Relaxed crystal structures

BiIrS (P213), relaxed in r2SCAN+D4:
{"group": "P2_13", "cell": {"a": 6.163}, "sites": [["Ir", "4a", 0.9779, 0.9779, 0.9779], ["Bi", "4a", 0.629, 0.629, 0.629], ["S", "4a", 0.3825, 0.3825, 0.3825]]}

Au4SeS (P-43m), relaxed in r2SCAN+D4:
{"group": "P-43m", "cell": {"a": 5.386}, "sites": [["Au", "4e", 0.2438, 0.2438, 0.2438], ["S", "1a", 0, 0, 0], ["Se", "1b", 0.5, 0.5, 0.5]]}

BiAu3S3 (R3c), relaxed in r2SCAN+D4:
{"group": "R3c", "cell": {"a": 10.94, "c": 9.209}, "sites": [["Bi", "6a", 0, 0, 0], ["Au", "18b", 0.2204, 0.2769, 0.1685], ["S", "18b", 0.2291, 0.1217, 0.3339]]}

BiAu3Se3 (R3c), relaxed in r2SCAN+D4:
{"group": "R3c", "cell": {"a": 11.213, "c": 9.473}, "sites": [["Bi", "6a", 0, 0, 0], ["Au", "18b", 0.2167, 0.2688, 0.159], ["Se", "18b", 0.2336, 0.1114, 0.3262]]}

Au4SeS (P4mm), relaxed in r2SCAN+D4:
{"group": "P4mm", "cell": {"a": 5.74, "c": 4.333}, "sites": [["Au", "4d", 0.2517, 0.2517, 0], ["Se", "1a", 0, 0, 0.3364], ["S", "1b", 0.5, 0.5, 0.6968]]}

Au5SeS2 (C2/m), relaxed in r2SCAN+D4:
{"group": "C2/m", "cell": {"a": 6.392, "b": 7.335, "c": 16.369, "beta": 96.69}, "sites": [["Se", "4i", 0.1782, 0, 0.0355], ["Au", "8j", 0.1558, 0.245, 0.1322], ["S", "4i", 0.6648, 0, 0.2154], ["Au", "4i", 0.9428, 0, 0.3165], ["Au", "4i", 0.4448, 0, 0.3159], ["S", "4i", 0.2244, 0, 0.416], ["Au", "4f", 0.25, 0.25, 0.5]]}

Au6SeS3 (Cm), relaxed in r2SCAN+D4:
{"group": "Cm", "cell": {"a": 6.161, "b": 7.177, "c": 10.575, "beta": 99.68}, "sites": [["Se", "2a", 0.1741, 0, 0.0543], ["S", "2a", 0.8183, 0, 0.9462], ["Au", "4b", 0.165, 0.2451, 0.2097], ["S", "2a", 0.6913, 0, 0.3453], ["Au", "2a", -0.0119, 0, 0.5079], ["Au", "2a", 0.487, 0, 0.5075], ["S", "2a", 0.2847, 0, 0.6708], ["Au", "4b", 0.3149, 0.2596, 0.802]]}

Au6SeS2 (P42/nnm), relaxed in r2SCAN+D4:
{"group": "P4_2/nnm", "origin": 2, "cell": {"a": 5.334, "c": 16.083}, "sites": [["Au", "4e", 0, 0, 0.5], ["Au", "8m", 0.0064, 0.9936, 0.8374], ["Se", "2a", 0.25, 0.75, 0.25], ["S", "4g", 0.75, 0.25, 0.0792]]}

Au12Se2S5 (P2), relaxed in r2SCAN+D4:
{"group": "P2", "cell": {"a": 4.865, "b": 5.297, "c": 18.531, "beta": 89.93}, "sites": [["Se", "2e", 0.1695, 0, 0.0492], ["Au", "2e", 0.2562, 0.365, 0.1213], ["Au", "2e", 0.8456, 0.8158, 0.1329], ["S", "2e", 0.5048, 0.6207, 0.1989], ["Au", "2e", 0.7226, 0.3557, 0.277], ["Au", "2e", 0.2487, 0.875, 0.2721], ["S", "2e", 0.9801, 0.1017, 0.3495], ["Au", "2e", 0.2347, 0.3429, 0.4261], ["Au", "2e", 0.7415, 0.8373, 0.4234], ["S", "1d", 0.5, 0.5844, 0.5]]}

Au6SeS3 (P2), relaxed in r2SCAN+D4:
{"group": "P2", "cell": {"a": 4.703, "b": 4.695, "c": 21.406, "beta": 93.4}, "sites": [["S", "1a", 0, 0, 0], ["Au", "2e", 0.3068, 0.2311, 0.0712], ["Au", "2e", 0.7961, 0.7157, 0.0727], ["Se", "2e", 0.6387, 0.4025, 0.1528], ["S", "2e", 0.3557, 0.7011, 0.2069], ["Au", "2e", 0.1854, 0.4138, 0.2829], ["Au", "2e", 0.6638, 0.8913, 0.2829], ["S", "2e", 0.962, 0.134, 0.3531], ["Au", "2e", 0.7339, 0.3806, 0.4274], ["Au", "2e", 0.2314, 0.8832, 0.4266], ["S", "1d", 0.5, 0.6317, 0.5]]}

Au6SeS3 (P1), relaxed in r2SCAN+D4:
{"group": "P1", "cell": {"a": 5.112, "b": 4.992, "c": 19.47, "alpha": 89.61, "beta": 85.32, "gamma": 91.65}, "sites": [["Se", "1a", 0, 0, 0], ["Se", "1a", 0.2415, 0.3291, 0.0596], ["Au", "1a", 0.412, 1.0209, 0.1387], ["Au", "1a", 0.9143, 0.5022, 0.1416], ["S", "1a", 0.6032, 0.7271, 0.2092], ["Au", "1a", 0.8114, 0.9805, 0.2861], ["Au", "1a", 0.3112, 0.4846, 0.2812], ["S", "1a", 0.0303, 0.249, 0.3576], ["Au", "1a", 0.2622, 1.0111, 0.4309], ["Au", "1a", 0.7626, 0.5101, 0.4262], ["S", "1a", 0.5011, 0.7596, 0.4996], ["Au", "1a", 0.7469, 0.9902, 0.573], ["Au", "1a", 0.2469, 0.4899, 0.5743], ["S", "1a", 0.9922, 0.2152, 0.6476], ["Au", "1a", 0.2245, 0.9487, 0.7144], ["Au", "1a", 0.7236, 0.4519, 0.7225], ["S", "1a", 0.4382, 0.7007, 0.7899], ["Au", "1a", 0.6307, 0.9989, 0.8604], ["Au", "1a", 0.1188, 0.4721, 0.8583], ["S", "1a", 0.7989, 0.2949, 0.9355]]}

Au6SeS3 (P2), relaxed in r2SCAN+D4:
{"group": "P2", "cell": {"a": 5.115, "b": 4.983, "c": 19.584, "beta": 93.9}, "sites": [["S", "1a", 0, 0, 0], ["Se", "2e", 0.7824, 0.2961, 0.0618], ["Au", "2e", 0.6195, 0.9794, 0.141], ["Au", "2e", 0.1147, 0.4605, 0.144], ["S", "2e", 0.4333, 0.6779, 0.2116], ["Au", "2e", 0.2219, 0.9294, 0.2879], ["Au", "2e", 0.7217, 0.4327, 0.28], ["S", "2e", 0.993, 0.2004, 0.3559], ["Au", "2e", 0.7484, 0.9723, 0.4295], ["Au", "2e", 0.2487, 0.4713, 0.4262], ["S", "1d", 0.5, 0.7325, 0.5]]}

Pt4SeS3 (P-4m2), relaxed in r2SCAN+D4:
{"group": "P-4m2", "cell": {"a": 3.52, "c": 12.387}, "sites": [["Se", "1a", 0, 0, 0], ["Pt", "2g", 0, 0.5, 0.1331], ["S", "2e", 0, 0, 0.2557], ["Pt", "2g", 0, 0.5, 0.6221], ["S", "1d", 0, 0, 0.5]]}
